Relaxed structures: P63/mmc Mg(0001) on Fm-3m Na2S(111)

19 cells of Mg(0001) on 9 of Na2S(111), with [8-1-70] along [10-1]; the film is strained by +0.3% and +0.3% in the plane and +0.0% along its normal. The learned potential PET-MAD placed the film on the substrate, for up to three pairs of terminations. DFT then relaxed up to 6 Å on each side of the interface, with the rest of the substrate held and the rest of the film rigid, and the same atoms of each slab alone.

The interface (Mg95Na90S45), relaxed in r2SCAN+rVV10:
230
Lattice="13.7374 0 0 -6.8687 11.8969 0 0 0 43.2" pbc="T T F"
Na 2.295 1.322 6.531
Na 6.874 1.322 6.531
Na 11.453 1.322 6.531
Na 0.005 5.288 6.531
Na 4.584 5.288 6.531
Na 9.163 5.288 6.531
Na -2.284 9.253 6.531
Na 2.295 9.253 6.531
Na 6.874 9.253 6.531
S 0.008 2.645 7.384
S 4.587 2.645 7.384
S 9.166 2.645 7.384
S -2.282 6.611 7.384
S 2.297 6.611 7.384
S 6.876 6.611 7.384
S -4.571 10.576 7.384
S 0.008 10.576 7.384
S 4.587 10.576 7.384
Na 0.011 0.006 8.361
Na 4.59 0.006 8.361
Na 9.169 0.006 8.361
Na -2.278 3.972 8.361
Na 2.301 3.972 8.361
Na 6.88 3.972 8.361
Na -4.568 7.937 8.361
Na 0.011 7.937 8.361
Na 4.59 7.937 8.361
Na -0.006 2.64 10.213
Na 4.573 2.64 10.213
Na 9.152 2.64 10.213
Na -2.296 6.606 10.213
Na 2.284 6.606 10.213
Na 6.863 6.606 10.213
Na -4.585 10.572 10.213
Na -0.006 10.572 10.213
Na 4.573 10.572 10.213
S 0 0 11.145
S 4.579 0 11.145
S 9.158 0 11.145
S -2.29 3.966 11.145
S 2.29 3.966 11.145
S 6.869 3.966 11.145
S -4.579 7.931 11.145
S 0 7.931 11.145
S 4.579 7.931 11.145
Na 2.29 1.322 12.08
Na 6.869 1.322 12.08
Na 11.448 1.322 12.08
Na 0 5.287 12.08
Na 4.579 5.287 12.08
Na 9.158 5.287 12.08
Na -2.29 9.253 12.08
Na 2.29 9.253 12.08
Na 6.869 9.253 12.08
Na 0 0 13.949
Na 4.579 0 13.949
Na 9.158 0 13.949
Na -2.29 3.966 13.949
Na 2.29 3.966 13.949
Na 6.869 3.966 13.949
Na -4.579 7.931 13.949
Na 0 7.931 13.949
Na 4.579 7.931 13.949
S 2.29 1.322 14.884
S 6.869 1.322 14.884
S 11.448 1.322 14.884
S 0 5.287 14.884
S 4.579 5.287 14.884
S 9.158 5.287 14.884
S -2.29 9.253 14.884
S 2.29 9.253 14.884
S 6.869 9.253 14.884
Na 0 2.644 15.819
Na 4.579 2.644 15.819
Na 9.158 2.644 15.819
Na -2.29 6.609 15.819
Na 2.29 6.609 15.819
Na 6.869 6.609 15.819
Na -4.579 10.575 15.819
Na 0 10.575 15.819
Na 4.579 10.575 15.819
Na 2.29 1.322 17.688
Na 6.869 1.322 17.688
Na 11.448 1.322 17.688
Na 0 5.287 17.688
Na 4.579 5.287 17.688
Na 9.158 5.287 17.688
Na -2.29 9.253 17.688
Na 2.29 9.253 17.688
Na 6.869 9.253 17.688
S 0.001 2.645 18.545
S 9.157 2.645 18.546
S 4.578 10.574 18.545
S 4.575 2.617 18.609
S 2.267 6.627 18.61
S 6.893 6.62 18.609
S -2.284 6.643 18.681
S -4.554 10.554 18.68
S -0.032 10.565 18.681
Na 0.003 0 19.49
Na -2.293 3.972 19.494
Na 2.289 3.974 19.506
Na 6.861 3.962 19.508
Na 4.584 7.928 19.507
Na 2.285 11.895 19.492
Na 4.567 0.011 19.607
Na 0.012 7.936 19.605
Na 9.153 7.917 19.606
Na -0.033 2.642 21.295
Na 9.172 2.62 21.298
Na 4.586 10.602 21.295
Na 4.561 2.672 21.452
Na -2.275 6.564 21.542
Na 2.316 6.61 21.452
Na 6.85 6.583 21.451
Na -4.633 10.587 21.536
Na 0.03 10.612 21.539
S 9.184 0.028 22.226
S 13.693 0.013 22.223
S 6.861 3.943 22.228
S 11.455 3.926 22.229
S 2.268 3.983 22.227
S 4.597 7.94 22.229
S 4.521 0.058 22.633
S 9.129 7.86 22.631
S 0.068 7.95 22.636
Na 11.444 1.321 23.223
Na 2.044 1.464 23.226
Na 9.153 5.012 23.231
Na 4.576 5.288 23.24
Na 2.527 9.389 23.232
Na 7.048 1.412 23.291
Na -0.015 5.083 23.294
Na 6.691 9.371 23.291
Na -2.298 9.256 23.383
Mg 4.343 0.363 25.21
Mg 8.953 7.57 25.209
Mg 0.401 7.957 25.216
Mg 3.827 3.563 26.248
Mg 9.608 1.115 26.269
Mg -1.592 3.015 26.264
Mg 6.423 5.529 26.261
Mg -1.992 6.168 26.285
Mg 3.432 6.79 26.251
Mg -5.149 10.537 26.285
Mg 0.216 11.083 26.285
Mg 5.658 11.766 26.273
Mg 1.342 1.745 26.405
Mg 6.693 2.349 26.398
Mg 9.24 4.292 26.41
Mg 0.941 4.924 26.404
Mg 6.04 8.619 26.399
Mg 3.088 9.854 26.417
Mg -2.312 9.262 26.496
Mg 2.415 0.284 28.906
Mg 7.82 0.908 28.919
Mg -0.507 1.557 28.915
Mg 4.896 2.167 28.906
Mg 10.34 2.8 28.916
Mg 2.035 3.444 28.929
Mg 7.432 4.056 28.928
Mg -0.887 4.689 28.921
Mg 4.558 5.311 28.872
Mg 9.977 5.969 28.907
Mg 1.666 6.594 28.901
Mg 7.115 7.172 28.903
Mg -1.197 7.8 28.907
Mg 4.205 8.426 28.929
Mg -4.145 9.05 28.915
Mg 1.277 9.682 28.916
Mg 6.737 10.334 28.921
Mg -1.595 10.978 28.908
Mg 3.839 11.573 28.915
Mg 4.191 0.501 31.514
Mg 9.613 1.127 31.514
Mg 1.299 1.753 31.514
Mg 6.721 2.379 31.514
Mg -1.593 3.006 31.514
Mg 3.829 3.632 31.514
Mg 9.252 4.258 31.514
Mg 0.937 4.884 31.514
Mg 6.36 5.51 31.514
Mg -1.955 6.136 31.514
Mg 3.468 6.763 31.514
Mg 8.89 7.389 31.514
Mg 0.576 8.015 31.514
Mg 5.998 8.641 31.514
Mg -2.316 9.267 31.514
Mg 3.106 9.893 31.514
Mg -5.209 10.519 31.514
Mg 0.214 11.146 31.514
Mg 5.637 11.772 31.514
Mg 2.384 0.288 34.107
Mg 7.806 0.915 34.107
Mg -0.508 1.541 34.107
Mg 4.914 2.167 34.107
Mg 10.337 2.793 34.107
Mg 2.022 3.419 34.107
Mg 7.445 4.045 34.107
Mg -0.87 4.672 34.107
Mg 4.553 5.298 34.107
Mg 9.975 5.924 34.107
Mg 1.661 6.55 34.107
Mg 7.083 7.176 34.107
Mg -1.231 7.802 34.107
Mg 4.191 8.428 34.107
Mg -4.123 9.055 34.107
Mg 1.299 9.681 34.107
Mg 6.722 10.307 34.107
Mg -1.593 10.933 34.107
Mg 3.83 11.559 34.107
Mg 4.191 0.501 36.72
Mg 9.614 1.127 36.72
Mg 1.299 1.753 36.72
Mg 6.722 2.379 36.72
Mg -1.593 3.006 36.72
Mg 3.83 3.632 36.72
Mg 9.252 4.258 36.72
Mg 0.938 4.884 36.72
Mg 6.36 5.51 36.72
Mg -1.954 6.136 36.72
Mg 3.468 6.762 36.72
Mg 8.891 7.389 36.72
Mg 0.576 8.015 36.72
Mg 5.999 8.641 36.72
Mg -2.316 9.267 36.72
Mg 3.107 9.893 36.72
Mg -5.208 10.519 36.72
Mg 0.215 11.146 36.72
Mg 5.637 11.772 36.72

The strained slab of P63/mmc Mg(0001) alone (Mg95), relaxed in r2SCAN+rVV10:
95
Lattice="13.7374 0 0 -6.8687 11.8969 0 0 0 24" pbc="T T F"
Mg 4.191 0.507 6.798
Mg 9.614 1.134 6.797
Mg 1.3 1.758 6.798
Mg 6.722 2.385 6.796
Mg -1.594 3.011 6.798
Mg 3.83 3.636 6.798
Mg 9.252 4.263 6.798
Mg 0.937 4.888 6.799
Mg 6.359 5.516 6.798
Mg -1.954 6.14 6.8
Mg 3.469 6.767 6.798
Mg 8.892 7.393 6.801
Mg 0.577 8.02 6.807
Mg 6 8.646 6.795
Mg -2.317 9.273 6.808
Mg 3.107 9.899 6.797
Mg -5.208 10.523 6.798
Mg 0.217 11.152 6.799
Mg 5.638 11.777 6.798
Mg 2.384 0.293 9.41
Mg 7.807 0.92 9.409
Mg -0.507 1.547 9.412
Mg 4.915 2.172 9.409
Mg 10.338 2.799 9.41
Mg 2.024 3.424 9.412
Mg 7.445 4.049 9.411
Mg -0.868 4.676 9.41
Mg 4.554 5.303 9.411
Mg 9.976 5.929 9.411
Mg 1.662 6.555 9.411
Mg 7.084 7.181 9.412
Mg -1.23 7.806 9.412
Mg 4.192 8.434 9.411
Mg -4.123 9.059 9.412
Mg 1.299 9.686 9.41
Mg 6.723 10.312 9.409
Mg -1.592 10.938 9.409
Mg 3.83 11.565 9.41
Mg 4.192 0.505 11.999
Mg 9.615 1.131 11.999
Mg 1.3 1.757 11.999
Mg 6.723 2.383 11.999
Mg -1.592 3.009 11.999
Mg 3.831 3.635 11.999
Mg 9.253 4.261 11.999
Mg 0.939 4.888 11.999
Mg 6.361 5.514 11.999
Mg -1.953 6.14 11.999
Mg 3.469 6.766 11.999
Mg 8.892 7.392 11.999
Mg 0.577 8.018 11.999
Mg 6 8.645 11.999
Mg -2.315 9.271 11.999
Mg 3.108 9.897 11.999
Mg -5.207 10.523 11.999
Mg 0.216 11.149 11.999
Mg 5.638 11.775 11.999
Mg 2.385 0.292 14.592
Mg 7.808 0.918 14.592
Mg -0.507 1.544 14.592
Mg 4.916 2.171 14.592
Mg 10.339 2.797 14.592
Mg 2.024 3.423 14.592
Mg 7.446 4.049 14.592
Mg -0.868 4.675 14.592
Mg 4.554 5.301 14.592
Mg 9.977 5.928 14.592
Mg 1.662 6.554 14.592
Mg 7.085 7.18 14.592
Mg -1.23 7.806 14.592
Mg 4.193 8.432 14.592
Mg -4.122 9.058 14.592
Mg 1.301 9.684 14.592
Mg 6.723 10.311 14.592
Mg -1.591 10.937 14.592
Mg 3.831 11.563 14.592
Mg 4.193 0.505 17.205
Mg 9.615 1.131 17.205
Mg 1.301 1.757 17.205
Mg 6.723 2.383 17.205
Mg -1.591 3.009 17.205
Mg 3.831 3.635 17.205
Mg 9.254 4.261 17.205
Mg 0.939 4.888 17.205
Mg 6.362 5.514 17.205
Mg -1.953 6.14 17.205
Mg 3.47 6.766 17.205
Mg 8.892 7.392 17.205
Mg 0.578 8.018 17.205
Mg 6 8.645 17.205
Mg -2.314 9.271 17.205
Mg 3.108 9.897 17.205
Mg -5.206 10.523 17.205
Mg 0.216 11.149 17.205
Mg 5.639 11.775 17.205
